Relaxed structures: P4/nmm SrHCl(101) on P21/c TaON(111)

3 cells of SrHCl(101) on 2 of TaON(111), with [10-1] along [10-1]; the film is strained by −1.5% and −4.5% in the plane and +2.0% along its normal. The learned potential PET-MAD placed the film on the substrate, for up to three pairs of terminations. DFT then relaxed up to 6 Å on each side of the interface, with the rest of the substrate held and the rest of the film rigid, and the same atoms of each slab alone.

The interface (36 Cl, 36 H, 56 N, 56 O, 36 Sr and 56 Ta atoms), relaxed in r2SCAN+rVV10:
276
Lattice="4.0817 6.5724 0 -10.044 6.5724 0 0 0 53.76" pbc="T T F"
O -1.153 1.252 6.772
O -4.134 7.824 6.772
N -7.026 8.486 6.973
N 0.037 8.486 6.973
O -9.031 6.114 7.099
O -1.968 6.114 7.099
N -5.738 5.186 7.194
N 1.325 5.186 7.194
Ta -3.998 6.147 7.722
Ta 3.065 6.147 7.722
Ta -7.304 6.607 7.687
Ta -0.241 6.607 7.687
Ta -2.244 2.42 7.95
Ta 1.749 3.251 7.924
Ta -5.225 8.993 7.95
Ta -1.232 9.823 7.924
O -0.311 3.184 8.337
N -3.519 4.091 8.265
O -3.292 9.756 8.337
N -6.5 10.664 8.265
N -5.484 7.248 8.811
N 1.579 7.248 8.811
O -8.288 7.982 8.996
O -1.226 7.982 8.996
O -7.597 5.623 9.433
O -0.534 5.623 9.433
N -3.35 6.269 9.654
N 3.713 6.269 9.654
O -5.471 3.898 9.875
O 1.592 3.898 9.875
N -2.194 2.898 10.046
N -5.176 9.471 10.046
Ta -0.428 3.874 10.413
Ta -3.572 4.359 10.394
Ta -3.41 10.447 10.413
Ta -6.553 10.932 10.394
Ta -8.65 6.983 10.7
Ta -1.587 6.983 10.7
Ta -4.776 7.443 10.704
Ta 2.287 7.443 10.704
N -0.013 1.858 11.047
N -2.994 8.431 11.047
O -6.759 7.419 11.229
O 0.303 7.419 11.229
N -1.863 5.051 11.455
N -4.844 11.623 11.455
O -4.64 5.738 11.713
O 2.423 5.738 11.713
O -4.044 3.359 12.143
O -7.025 9.931 12.143
N 0.247 4.057 12.382
N -2.734 10.629 12.382
O -1.926 1.705 12.648
O -4.907 8.277 12.648
N -8.681 7.259 12.804
N -1.618 7.259 12.804
Ta -0.031 2.146 13.149
Ta -3.013 8.719 13.149
Ta -6.886 8.227 13.197
Ta 0.177 8.227 13.197
Ta -5.075 4.742 13.442
Ta 1.988 4.742 13.442
Ta -1.202 5.234 13.394
Ta -4.183 11.806 13.394
N -6.47 6.202 13.787
N 0.593 6.202 13.787
O -3.181 5.183 13.943
O -6.162 11.756 13.943
N 1.71 2.832 14.209
N -1.272 9.404 14.209
O -1.063 3.529 14.448
O -4.044 10.102 14.448
O -0.46 1.133 14.884
O -3.441 7.705 14.884
N -6.213 8.403 15.123
N 0.85 8.403 15.123
O -8.386 6.051 15.389
O -1.323 6.051 15.389
N -5.097 5.033 15.545
N 1.966 5.033 15.545
Ta -3.302 6.001 15.938
Ta -6.491 6.493 15.89
Ta 0.572 6.493 15.89
Ta -6.283 12.574 15.938
Ta -7.662 9.58 16.135
Ta -0.599 9.58 16.135
Ta -1.491 2.516 16.183
Ta -4.472 9.089 16.183
N -2.885 3.976 16.529
N -5.866 10.548 16.529
O 0.403 2.958 16.684
O -2.578 9.53 16.684
N -4.75 7.178 16.95
N 2.313 7.178 16.95
O -7.523 7.876 17.189
O -0.46 7.876 17.189
O -6.919 5.479 17.625
O 0.143 5.479 17.625
N -2.629 6.177 17.864
N -5.61 12.75 17.864
O -4.802 3.826 18.13
O 2.261 3.826 18.13
N -1.513 2.807 18.286
N -4.494 9.38 18.286
Ta -2.907 4.267 18.631
Ta -5.888 10.839 18.631
Ta 0.282 3.775 18.679
Ta -2.699 10.348 18.679
Ta -1.096 0.782 18.876
Ta -7.951 6.863 18.924
Ta -0.888 6.863 18.924
Ta -4.077 7.354 18.876
N 0.699 1.75 19.27
N -2.282 8.322 19.27
O -6.056 7.304 19.425
O 1.007 7.304 19.425
N -1.166 4.952 19.691
N -4.147 11.525 19.691
O -3.939 5.65 19.93
O 3.124 5.65 19.93
O -3.334 3.249 20.333
O -6.311 9.849 20.381
N 0.952 3.942 20.624
N -2.047 10.546 20.593
O -4.212 8.179 20.846
O -1.195 1.579 20.893
N -0.914 7.126 21.022
N -7.977 7.165 21.032
Ta 0.695 2.046 21.392
Ta -6.177 8.136 21.426
Ta 0.874 8.114 21.37
Ta -2.322 8.6 21.36
Ta -4.441 4.644 21.61
Ta -7.571 5.14 21.648
Ta -0.499 5.123 21.635
Ta 2.679 4.626 21.697
N -5.805 6.123 22.015
N 1.281 6.069 22.046
O -2.514 5.055 22.124
O -5.484 11.756 22.214
N -0.575 9.298 22.328
N -7.56 9.305 22.483
O -0.33 3.409 22.71
O -3.336 9.997 22.654
O -2.722 7.572 23.028
O 0.348 1.101 23.195
N -2.574 1.74 23.267
N -5.403 8.276 23.333
N -4.503 4.898 23.694
O -0.678 5.851 23.682
O -7.655 5.962 23.739
N 2.657 4.895 23.847
Ta -2.695 5.757 24.055
Ta -5.778 6.487 24.141
Ta 1.23 6.463 24.146
Ta -3.987 2.864 24.207
Ta -5.649 12.497 24.167
Ta -0.836 2.433 24.413
Ta -3.624 8.89 24.431
Ta -6.681 9.564 24.432
N -2.282 3.907 24.823
O -1.819 9.333 24.835
N -4.986 10.447 24.808
N 2.947 7.094 25.078
N -3.876 6.941 25.153
O 0.09 7.807 25.284
O -6.688 7.923 25.483
O 0.4 2.938 25.674
H 0.925 5.585 25.801
H -7.006 10.357 26.2
Cl -6.016 5.022 26.381
H -3.574 8.915 26.378
Cl -8.948 6.489 26.486
Cl -2.47 2.416 27.336
Sr -0.848 4.592 27.314
Sr -1.141 8.752 27.285
Sr 2.467 6.377 27.513
Sr -4.462 10.639 27.548
Sr -7.932 8.809 27.695
H -2.075 6.629 27.809
Sr -4.476 6.86 27.775
H 1.261 4.433 28.357
H -5.642 8.815 28.426
Cl -3.987 4.31 29.188
Cl -7.16 6.244 29.227
Cl -0.26 1.776 29.28
Cl -2.864 9.282 29.63
Cl 0.423 7.138 29.686
Cl -6.176 11.546 29.755
H -1.106 4.613 30.184
H -7.742 9.032 30.328
H -4.42 6.903 30.351
Sr 1.172 4.474 30.96
Sr -2.148 6.643 31.019
Sr -5.516 8.888 31.036
Sr -2.277 2.777 31.316
Sr -5.618 5.007 31.435
Sr -8.927 7.168 31.463
H 0.031 2.668 32.111
H -3.317 4.859 32.111
H -6.665 7.05 32.111
Cl 2.509 6.674 32.657
Cl -0.839 8.864 32.657
Cl -4.187 11.055 32.657
Cl -0.568 5.481 33.347
Cl -3.916 7.672 33.347
Cl -7.264 9.863 33.347
H -2.177 2.919 33.9
H -5.525 5.11 33.9
H -8.873 7.301 33.9
Sr 0.127 2.82 34.607
Sr -3.221 5.011 34.607
Sr -6.569 7.202 34.607
Sr 0.762 7.647 34.99
Sr -2.586 9.838 34.99
Sr -5.934 12.029 34.99
H -1.019 0.978 35.701
H -4.367 3.169 35.701
H -7.715 5.359 35.701
Cl 1.459 4.984 36.247
Cl -1.889 7.174 36.247
Cl -5.237 9.365 36.247
Cl -1.617 3.791 36.937
Cl -4.965 5.982 36.937
Cl -8.313 8.173 36.937
H 0.855 7.801 37.49
H -2.493 9.992 37.49
H -5.841 12.183 37.49
Sr -0.922 1.13 38.197
Sr -4.271 3.321 38.197
Sr -7.619 5.511 38.197
Sr -0.288 5.957 38.58
Sr -3.635 8.148 38.58
Sr -6.984 10.339 38.58
H 2.013 5.86 39.291
H -1.335 8.051 39.291
H -4.683 10.242 39.291
Cl 0.41 3.293 39.838
Cl -2.938 5.484 39.838
Cl -6.286 7.675 39.838
Cl -2.667 2.101 40.528
Cl -6.015 4.292 40.528
Cl -9.363 6.482 40.528
H -0.195 6.111 41.08
H -3.542 8.302 41.08
H -6.891 10.493 41.08
Sr 2.108 6.003 41.779
Sr -1.24 8.194 41.779
Sr -4.588 10.385 41.779
Sr -1.355 4.269 42.2
Sr -4.703 6.459 42.2
Sr -8.051 8.65 42.2
H 0.943 4.157 42.858
H -2.405 6.347 42.858
H -5.753 8.538 42.858
Cl -0.651 1.617 43.47
Cl -4 3.808 43.47
Cl -7.348 5.999 43.47
Cl 0.337 6.959 44.032
Cl -3.011 9.15 44.032
Cl -6.359 11.341 44.032
H -1.257 4.413 44.757
H -4.605 6.604 44.757
H -7.953 8.794 44.757
Sr 1.047 4.302 45.314
Sr -2.301 6.493 45.314
Sr -5.649 8.684 45.314
Sr -2.463 2.507 45.878
Sr -5.811 4.698 45.878
Sr -9.159 6.889 45.878
H -0.083 2.515 46.509
H -3.43 4.706 46.509
H -6.779 6.897 46.509
Cl 2.27 6.386 46.97
Cl -1.078 8.577 46.97
Cl -4.426 10.768 46.97

The strained slab of P4/nmm SrHCl(101) alone (36 Cl, 36 H and 36 Sr atoms), relaxed in r2SCAN+rVV10:
108
Lattice="4.0817 6.5724 0 -10.044 6.5724 0 0 0 34.56" pbc="T T F"
Cl -2.481 2.417 6.912
Cl -5.829 4.607 6.912
Cl -9.177 6.798 6.912
H -0.142 6.271 7.365
H -3.49 8.461 7.365
H -6.838 10.652 7.365
Sr 2.258 6.304 8.02
Sr -1.09 8.495 8.02
Sr -4.438 10.685 8.02
Sr -1.265 4.491 8.565
Sr -4.612 6.681 8.565
Sr -7.96 8.872 8.565
H 1.041 4.382 9.112
H -2.307 6.573 9.112
H -5.655 8.764 9.112
Cl -0.555 1.836 9.838
Cl -3.903 4.027 9.838
Cl -7.251 6.218 9.838
Cl 0.437 7.181 10.396
Cl -2.911 9.372 10.396
Cl -6.259 11.563 10.396
H -1.159 4.638 11.016
H -4.507 6.829 11.016
H -7.855 9.02 11.016
Sr 1.145 4.534 11.693
Sr -2.203 6.724 11.693
Sr -5.551 8.915 11.693
Sr -2.329 2.786 12.105
Sr -5.677 4.976 12.105
Sr -9.024 7.167 12.105
H -0.024 2.685 12.797
H -3.372 4.876 12.797
H -6.72 7.067 12.797
Cl 2.454 6.691 13.343
Cl -0.894 8.882 13.343
Cl -4.242 11.073 13.343
Cl -0.623 5.498 14.033
Cl -3.971 7.689 14.033
Cl -7.319 9.88 14.033
H -2.232 2.937 14.586
H -5.58 5.127 14.586
H -8.928 7.318 14.586
Sr 0.072 2.837 15.293
Sr -3.276 5.028 15.293
Sr -6.624 7.219 15.293
Sr 0.707 7.665 15.676
Sr -2.641 9.855 15.676
Sr -5.989 12.046 15.676
H -1.074 0.995 16.387
H -4.422 3.186 16.387
H -7.77 5.377 16.387
Cl 1.404 5.001 16.934
Cl -1.944 7.192 16.934
Cl -5.292 9.382 16.934
Cl -1.672 3.808 17.624
Cl -5.021 5.999 17.624
Cl -8.368 8.19 17.624
H 0.8 7.819 18.176
H -2.548 10.009 18.176
H -5.896 12.2 18.176
Sr -0.978 1.147 18.883
Sr -4.325 3.338 18.883
Sr -7.673 5.529 18.883
Sr -0.343 5.974 19.266
Sr -3.691 8.165 19.266
Sr -7.038 10.356 19.266
H 1.958 5.877 19.977
H -1.39 8.068 19.977
H -4.738 10.259 19.977
Cl 0.355 3.311 20.524
Cl -2.993 5.502 20.524
Cl -6.341 7.692 20.524
Cl -2.722 2.118 21.214
Cl -6.07 4.309 21.214
Cl -9.418 6.5 21.214
H -0.249 6.128 21.766
H -3.598 8.319 21.766
H -6.946 10.51 21.766
Sr 2.053 6.021 22.465
Sr -1.295 8.212 22.465
Sr -4.643 10.402 22.465
Sr -1.41 4.286 22.887
Sr -4.758 6.477 22.887
Sr -8.106 8.668 22.887
H 0.888 4.174 23.544
H -2.46 6.365 23.544
H -5.808 8.555 23.544
Cl -0.707 1.634 24.156
Cl -4.054 3.825 24.156
Cl -7.403 6.016 24.156
Cl 0.282 6.976 24.719
Cl -3.066 9.167 24.719
Cl -6.414 11.358 24.719
H -1.312 4.43 25.443
H -4.66 6.621 25.443
H -8.008 8.812 25.443
Sr 0.992 4.319 26
Sr -2.356 6.51 26
Sr -5.704 8.701 26
Sr -2.518 2.525 26.564
Sr -5.866 4.715 26.564
Sr -9.214 6.906 26.564
H -0.138 2.532 27.195
H -3.486 4.723 27.195
H -6.833 6.914 27.195
Cl 2.215 6.404 27.657
Cl -1.133 8.595 27.657
Cl -4.481 10.785 27.657
